Relaxed structures from a DFT study of the Frank partial of vacancy type in InAs (F-43m)

They can include metastable forms and reference structures, such as a clean host or a free molecule. Learned potentials proposed many of the starting structures, and made any amorphous part.

A clean dipole's atoms and cell (154 As and 154 In atoms), relaxed in r2SCAN:
308
Lattice="22.3602 -23.0127 -2.3124 22.0099 23.0127 2.2685 0 0 8.6403" pbc="T T T"
As 32.45 -11.114 -0.28
In 10.888 -4.055 -0.176
As 20.136 -19.795 -0.126
In 22.693 -19.029 -0.14
As 22.9 -16.381 -0.127
In 25.453 -15.597 -0.143
In 17.941 -15.21 -0.104
As 25.642 -12.947 -0.118
As 18.065 -12.564 -0.09
In 28.208 -12.139 -0.126
In 20.615 -11.855 -0.101
In 13.103 -11.289 -0.063
As 20.685 -9.211 -0.064
In 15.739 -8.014 -0.08
As 35.288 -7.513 -0.092
In 8.243 -7.286 -0.062
In 37.71 -6.466 -0.066
As 15.786 -5.374 -0.071
As 8.337 -4.632 -0.062
As 37.796 -3.78 -0.056
In 40.336 -2.936 -0.06
In 28.013 -1.401 -0.051
As 28.331 -9.476 -0.03
In 30.95 -8.762 -0.002
As 13.181 -8.643 -0.024
In 23.22 -8.457 -0.049
As 23.181 -5.81 -0.028
In 25.688 -5.029 -0.002
In 18.321 -4.682 -0.041
In 3.497 -3.303 -0.027
As 25.601 -2.378 0.006
As 18.32 -2.045 -0.009
In 20.824 -1.261 0.002
In 13.448 -0.853 -0.047
As 3.738 -0.648 0.017
As 40.519 -0.267 -0.041
In 32.607 -3.83 0.143
As 30.787 -5.797 0.163
As 13.515 1.664 0.856
In 32.007 -12.59 1.807
As 23.914 -19.982 2.016
In 18.9 -18.871 2.038
As 26.655 -16.573 2.014
As 19.119 -16.21 2.05
In 29.201 -15.794 1.993
In 21.669 -15.454 2.037
As 29.395 -13.144 2.032
In 24.377 -12.029 2.039
In 10.553 7.231 2.002
As 21.828 -12.803 2.055
As 14.314 -12.263 2.078
In 16.867 -11.593 2.071
As 24.477 -9.379 2.093
As 16.935 -8.948 2.092
In 27.027 -8.585 2.121
As 9.413 -8.269 2.099
In 19.484 -8.266 2.099
In 11.948 -7.596 2.095
As 19.503 -5.624 2.121
As 11.989 -4.916 2.108
In 22.021 -4.865 2.144
In 29.31 -4.886 2.133
In 14.589 -4.521 2.111
As 4.703 -4.271 2.125
In 7.262 -3.579 2.117
In 36.545 -2.875 2.116
As 29.181 -2.279 2.106
As 21.999 -2.218 2.149
As 14.537 -1.908 2.122
In 17.078 -1.124 2.127
As 7.642 -0.917 2.123
As 36.684 -0.142 2.138
In 5.146 0.168 2.135
In 41.856 0.564 2.107
As 17.332 1.484 2.128
In 19.809 2.323 2.148
As 5.353 2.832 2.148
In 7.912 3.586 2.124
As 19.756 4.955 2.149
As 12.147 5.132 2.055
In 14.721 5.909 2.122
As 8.06 6.266 2.126
As 14.897 8.53 2.123
In 17.408 9.413 2.144
In 12.565 12.874 2.095
In 34.133 -6.919 2.181
As 26.902 -5.937 2.151
As 34.188 -4.223 2.189
In 24.491 -1.421 2.18
As 32.067 0.841 2.175
As 24.558 1.22 2.168
In 27.064 2.04 2.191
As 34.682 3.886 2.191
In 37.239 4.476 2.178
As 27.183 4.657 2.191
In 29.747 5.275 2.23
In 22.276 5.742 2.167
As 37.399 7.127 2.171
As 29.867 7.904 2.2
As 22.379 8.375 2.176
In 32.44 8.498 2.175
In 24.909 9.137 2.187
As 32.541 11.137 2.19
As 25.036 11.769 2.198
As 17.61 12.055 2.16
In 27.585 12.446 2.201
In 20.126 12.872 2.187
As 27.704 15.088 2.213
As 20.311 15.519 2.226
In 22.827 16.309 2.224
As 22.964 18.958 2.245
As 31.999 -8.667 2.489
In 31.568 -1.582 2.906
In 34.564 1.326 2.948
As 13.496 1.688 3.364
As 32.649 -10.835 3.676
In 11.668 3.544 4.124
As 20.139 -19.795 4.198
In 22.697 -19.029 4.181
As 22.901 -16.378 4.194
In 25.453 -15.587 4.176
In 17.94 -15.209 4.208
As 25.633 -12.926 4.193
As 18.068 -12.563 4.225
In 28.192 -12.102 4.19
In 20.619 -11.853 4.222
In 13.102 -11.287 4.223
As 13.178 -8.642 4.213
In 37.81 -6.423 4.237
In 15.982 2.434 4.154
As 28.282 -9.405 4.307
As 20.701 -9.209 4.251
In 23.243 -8.461 4.26
In 15.737 -8.018 4.266
In 8.246 -7.289 4.267
As 23.216 -5.814 4.301
As 15.782 -5.378 4.29
In 25.736 -5.039 4.337
In 18.314 -4.68 4.276
As 8.341 -4.635 4.29
As 37.825 -3.752 4.276
In 32.66 -3.705 4.315
In 3.491 -3.301 4.278
In 40.367 -2.937 4.266
As 25.618 -2.394 4.349
As 18.316 -2.044 4.265
In 28.066 -1.505 4.335
In 20.818 -1.258 4.287
In 13.439 -0.833 4.28
As 3.729 -0.644 4.253
As 40.584 -0.278 4.286
In 1.269 0.381 4.288
In 38.093 0.643 4.297
In 23.399 2.161 4.348
As 9.154 2.594 4.282
As 38.363 3.365 4.32
In 4.114 3.791 4.314
As 23.465 4.798 4.329
In 33.551 4.944 4.344
As 16.012 5.046 4.261
In 25.982 5.586 4.339
In 18.532 5.882 4.3
As 33.633 7.57 4.347
In 36.217 8.108 4.336
As 26.11 8.208 4.346
As 11.235 8.359 4.286
As 18.638 8.515 4.309
In 21.169 9.305 4.335
In 13.694 9.419 4.297
As 13.901 12.049 4.253
In 16.381 12.971 4.309
As 35.424 -7.471 4.362
As 30.544 -5.357 4.392
In 10.891 -4.054 4.396
In 8.789 -0.067 4.395
As 28.24 1.11 4.35
As 20.882 1.38 4.352
In 30.799 1.7 4.361
As 30.968 4.328 4.373
In 28.669 8.861 4.353
As 28.783 11.493 4.36
As 21.32 11.945 4.354
In 31.35 12.096 4.356
In 23.85 12.718 4.362
As 24.015 15.362 4.385
As 16.606 15.629 4.378
In 26.555 16.086 4.381
In 19.103 16.466 4.378
As 19.206 19.122 4.405
In 21.745 19.91 4.4
As 21.951 22.565 4.412
In 30.558 -7.964 4.538
As 10.994 -1.455 5.182
In 34.576 1.309 5.776
In 31.911 -12.141 6.023
As 23.922 -19.976 6.339
As 26.669 -16.552 6.329
In 29.221 -15.767 6.289
As 29.403 -13.096 6.312
In 18.909 -18.857 6.359
As 19.117 -16.197 6.369
In 21.669 -15.451 6.357
As 21.832 -12.802 6.378
As 14.292 -12.242 6.397
In 24.383 -12.037 6.371
In 16.859 -11.619 6.39
As 24.45 -9.387 6.435
As 16.94 -8.979 6.411
As 32.258 -8.533 6.388
As 9.431 -8.272 6.422
In 19.486 -8.273 6.412
In 12.015 -7.78 6.416
In 33.993 -6.605 6.427
As 19.491 -5.631 6.434
As 12.122 -5.159 6.43
In 22.006 -4.866 6.448
In 14.612 -4.354 6.429
As 4.654 -4.288 6.442
In 7.193 -3.577 6.434
In 36.548 -2.834 6.433
As 14.721 -1.689 6.432
In 17.248 -1.061 6.449
As 7.321 -0.895 6.436
As 17.044 1.562 6.445
As 12.287 4.755 6.426
In 14.76 5.832 6.441
In 10.676 6.918 6.437
As 14.905 8.473 6.447
In 26.988 -8.605 6.477
As 26.936 -5.951 6.51
As 34.092 -3.951 6.502
As 29.265 -2.35 6.514
As 21.95 -2.22 6.462
In 24.445 -1.428 6.491
As 36.729 -0.126 6.481
In 4.931 0.204 6.454
In 41.881 0.561 6.458
As 32.074 0.777 6.53
As 24.596 1.21 6.489
In 27.084 2.063 6.501
In 19.601 2.339 6.465
As 5.339 2.836 6.471
In 7.917 3.578 6.451
As 34.68 3.881 6.494
In 37.239 4.467 6.472
As 27.183 4.675 6.496
As 19.736 4.965 6.467
In 29.746 5.294 6.5
In 22.27 5.729 6.489
As 8.085 6.228 6.452
As 37.399 7.122 6.494
As 29.868 7.919 6.512
As 22.375 8.365 6.493
In 32.443 8.501 6.521
In 24.906 9.128 6.507
In 17.405 9.397 6.477
As 32.54 11.14 6.521
As 25.041 11.761 6.518
As 17.573 12.047 6.487
In 27.589 12.44 6.524
In 12.802 12.929 6.481
In 20.096 12.873 6.509
As 27.709 15.083 6.54
As 20.284 15.523 6.546
In 22.808 16.308 6.541
As 22.956 18.959 6.558
In 29.378 -4.965 6.714
In 31.597 -1.601 7.465
As 10.996 -1.456 7.693
As 11.091 8.616 8.432
In 8.782 -0.078 8.484
In 38.036 0.741 8.641
As 20.878 1.378 8.585
In 23.394 2.157 8.627
As 9.153 2.577 8.607
As 38.361 3.42 8.646
In 4.121 3.807 8.632
As 16.015 5.051 8.627
In 18.535 5.879 8.633
As 18.648 8.509 8.636
In 13.653 9.367 8.59
As 13.909 11.983 8.649
In 1.284 0.385 8.652
As 28.274 1.188 8.663
In 30.848 1.794 8.653
In 15.993 2.438 8.734
In 11.684 3.481 8.693
As 30.934 4.397 8.682
As 23.47 4.794 8.65
In 33.528 4.857 8.663
In 25.991 5.572 8.666
As 33.641 7.507 8.666
In 36.207 8.118 8.654
As 26.104 8.197 8.669
In 28.664 8.842 8.678
In 21.175 9.304 8.653
As 28.775 11.477 8.684
As 21.32 11.942 8.661
In 31.334 12.102 8.678
In 23.848 12.713 8.675
In 16.375 12.98 8.655
As 24.002 15.354 8.697
As 16.597 15.637 8.727
In 26.537 16.074 8.696
In 19.101 16.465 8.721
As 19.218 19.124 8.739
In 21.759 19.916 8.727
As 21.994 22.572 8.744
